Relaxed structures: Pnma PbBr2(001) on F-43m InP(111)B

3 cells of PbBr2(001) on 8 of InP(111)B, with [100] along [10-1]; the film is strained by +3.9% and +1.6% in the plane and −1.9% along its normal. The learned potential PET-MAD placed the film on the substrate, for up to three pairs of terminations. DFT then relaxed up to 6 Å on each side of the interface, with the rest of the substrate held and the rest of the film rigid, and the same atoms of each slab alone.

The strained slab of Pnma PbBr2(001) alone (48 Br and 24 Pb atoms), relaxed in r2SCAN+rVV10:
72
Lattice="8.3241 0 0 0 14.4177 0 0 0 30.24" pbc="T T F"
Br 7.959 1.124 6.52
Br 7.956 5.928 6.518
Br 7.958 10.734 6.522
Br 2.595 3.524 7.167
Br 2.596 8.328 7.168
Br 2.595 13.136 7.165
Pb 6.158 3.531 7.423
Pb 6.161 8.341 7.424
Pb 6.164 13.143 7.424
Pb 1.688 1.119 8.678
Pb 1.691 5.923 8.678
Pb 1.695 10.73 8.677
Br 4.932 1.121 8.773
Br 4.929 5.93 8.775
Br 4.93 10.735 8.778
Br 7.851 3.521 9.653
Br 7.852 8.328 9.653
Br 7.854 13.136 9.654
Br 3.952 3.528 11.305
Br 3.95 8.332 11.307
Br 3.949 13.139 11.308
Pb 5.972 1.121 11.944
Pb 5.972 5.927 11.944
Pb 5.972 10.733 11.944
Br 1.08 1.123 12.057
Br 1.08 5.928 12.057
Br 1.08 10.734 12.057
Br 7.03 3.52 13.478
Br 7.03 8.326 13.478
Br 7.03 13.132 13.478
Pb 2.134 3.524 13.597
Pb 2.134 8.33 13.597
Pb 2.134 13.136 13.597
Br 4.177 1.128 14.286
Br 4.177 5.934 14.286
Br 4.177 10.74 14.286
Br 0.031 1.121 15.943
Br 0.031 5.926 15.943
Br 0.031 10.732 15.943
Pb 6.311 3.515 16.64
Pb 6.311 8.321 16.64
Pb 6.311 13.127 16.64
Br 2.871 3.522 16.755
Br 2.871 8.328 16.755
Br 2.871 13.134 16.755
Br 5.24 1.121 18.169
Br 5.24 5.927 18.169
Br 5.24 10.733 18.169
Pb 1.821 1.122 18.287
Pb 1.821 5.928 18.287
Pb 1.821 10.734 18.287
Br 8.096 3.521 18.986
Br 8.096 8.327 18.986
Br 8.096 13.133 18.986
Br 3.767 3.524 20.586
Br 3.767 8.33 20.586
Br 3.767 13.136 20.586
Br 0.869 1.117 21.464
Br 0.869 5.923 21.464
Br 0.869 10.729 21.464
Pb 5.934 1.125 21.56
Pb 5.934 5.931 21.56
Pb 5.934 10.736 21.56
Pb 2.089 3.525 22.818
Pb 2.089 8.331 22.818
Pb 2.089 13.136 22.818
Br 6.844 3.524 23.076
Br 6.844 8.33 23.076
Br 6.844 13.136 23.076
Br 3.893 1.118 23.722
Br 3.893 5.924 23.722
Br 3.893 10.73 23.722

The interface (48 Br, 56 In, 56 P and 24 Pb atoms), relaxed in r2SCAN+rVV10:
184
Lattice="8.3241 0 0 0 14.4177 0 0 0 56" pbc="T T F"
P 6.245 6.01 6.659
P 2.083 13.219 6.659
In 6.247 3.839 8.227
In 4.372 7.098 8.233
In 8.122 7.091 8.234
In 2.085 11.048 8.227
In 0.21 14.307 8.233
In 3.959 14.3 8.234
P 6.247 1.202 8.816
P 2.085 8.411 8.816
In 2.088 3.614 9.118
In 6.25 10.823 9.118
P 2.087 1.191 9.407
P 4.189 4.822 9.408
P 8.31 4.817 9.407
P 6.249 8.4 9.407
P 0.026 12.03 9.408
P 4.149 12.025 9.407
In 6.242 1.203 11.596
In 2.08 8.412 11.596
In 2.081 1.203 11.933
In 0.002 4.806 11.932
In 4.161 4.806 11.934
In 6.243 8.412 11.933
In 4.164 12.015 11.932
In 8.323 12.015 11.934
P 0 2.403 12.693
P 4.162 2.403 12.693
P 2.081 6.007 12.693
P 6.243 6.007 12.693
P 0 9.612 12.693
P 4.162 9.612 12.693
P 2.081 13.216 12.693
P 6.243 13.216 12.693
In 0 2.403 15.242
In 4.162 2.403 15.242
In 2.081 6.007 15.242
In 6.243 6.007 15.242
In 0 9.612 15.242
In 4.162 9.612 15.242
In 2.081 13.216 15.242
In 6.243 13.216 15.242
P 0 0 16.091
P 4.162 0 16.091
P 2.081 3.604 16.091
P 6.243 3.604 16.091
P 0 7.209 16.091
P 4.162 7.209 16.091
P 2.081 10.813 16.091
P 6.243 10.813 16.091
In 0 0 18.64
In 4.162 0 18.64
In 2.081 3.604 18.64
In 6.243 3.604 18.64
In 0 7.209 18.64
In 4.162 7.209 18.64
In 2.081 10.813 18.64
In 6.243 10.813 18.64
P 2.081 1.202 19.489
P 6.243 1.202 19.489
P 0 4.806 19.489
P 4.162 4.806 19.489
P 2.081 8.41 19.489
P 6.243 8.41 19.489
P 0 12.015 19.489
P 4.162 12.015 19.489
In 2.081 1.202 22.038
In 6.243 1.202 22.038
In 0 4.806 22.038
In 4.162 4.806 22.038
In 2.081 8.41 22.038
In 6.243 8.41 22.038
In 0 12.015 22.038
In 4.162 12.015 22.038
P 0 2.403 22.888
P 4.162 2.403 22.888
P 2.081 6.007 22.888
P 6.243 6.007 22.888
P 0 9.612 22.888
P 4.162 9.612 22.888
P 2.081 13.216 22.888
P 6.243 13.216 22.888
In 0.069 2.359 25.43
In 4.158 2.409 25.44
In 4.178 9.624 25.421
In 8.293 9.596 25.449
In 6.242 13.233 25.406
In 2.086 13.255 25.418
In 2.051 6.049 25.474
In 6.228 6.04 25.458
P 6.315 3.589 26.235
P 2.084 10.841 26.23
P 4.146 7.228 26.276
P 6.225 10.854 26.276
P 0.002 14.401 26.286
P 4.171 14.405 26.261
P 2.081 3.636 26.376
P 8.277 7.217 26.433
In 5.952 3.185 28.695
In 0.104 0.131 28.845
In 2.649 3.154 28.848
In 4.071 7.242 28.827
In 2.04 10.664 28.754
In 5.703 11.168 28.794
In 4.2 14.051 28.812
In 8.158 8.049 28.913
P 8.211 12.01 29.394
P 6.195 0.946 29.795
P 4.381 4.81 29.787
P 5.905 8.784 29.815
P 2.243 0.94 29.916
P 2.107 8.477 29.945
Br 8.132 12.002 31.667
Br 8.048 2.817 32.065
Br 7.996 7.016 32.146
Pb 5.617 4.895 32.636
Pb 6.157 0.489 32.787
Br 2.618 4.997 32.756
Pb 6.135 9.318 32.774
Br 2.984 9.898 32.975
Br 3.017 14.254 32.974
Br 4.955 2.61 34.342
Pb 1.517 2.677 34.429
Br 4.995 7.211 34.418
Br 5.798 12.121 34.356
Pb 1.624 7.314 34.459
Pb 2.968 12.11 34.849
Br 8.045 0.448 35.205
Br 8.066 9.448 35.227
Br 8.042 4.909 35.298
Br 4.346 0.025 36.866
Br 4.348 9.807 36.875
Br 4.356 4.905 36.96
Pb 6.391 2.515 37.551
Pb 6.391 7.321 37.551
Pb 6.391 12.127 37.551
Br 1.499 2.516 37.665
Br 1.499 7.322 37.665
Br 1.499 12.128 37.665
Br 7.449 0.108 39.085
Br 7.449 4.914 39.085
Br 7.449 9.72 39.085
Pb 2.553 0.112 39.204
Pb 2.553 4.918 39.204
Pb 2.553 9.724 39.204
Br 4.596 2.522 39.893
Br 4.596 7.328 39.893
Br 4.596 12.134 39.893
Br 0.45 2.514 41.55
Br 0.45 7.32 41.55
Br 0.45 12.126 41.55
Pb 6.73 0.103 42.247
Pb 6.73 4.909 42.247
Pb 6.73 9.715 42.247
Br 3.291 0.11 42.362
Br 3.291 4.916 42.362
Br 3.291 9.722 42.362
Br 5.659 2.515 43.776
Br 5.659 7.321 43.776
Br 5.659 12.127 43.776
Pb 2.24 2.516 43.894
Pb 2.24 7.322 43.894
Pb 2.24 12.128 43.894
Br 0.191 0.109 44.593
Br 0.191 4.915 44.593
Br 0.191 9.721 44.593
Br 4.186 0.112 46.193
Br 4.186 4.917 46.193
Br 4.186 9.723 46.193
Br 1.288 2.511 47.072
Br 1.288 7.317 47.072
Br 1.288 12.123 47.072
Pb 6.353 2.518 47.167
Pb 6.353 7.324 47.167
Pb 6.353 12.13 47.167
Pb 2.508 0.113 48.425
Pb 2.508 4.918 48.425
Pb 2.508 9.724 48.425
Br 7.263 0.112 48.683
Br 7.263 4.918 48.683
Br 7.263 9.724 48.683
Br 4.313 2.512 49.329
Br 4.313 7.318 49.329
Br 4.313 12.124 49.329
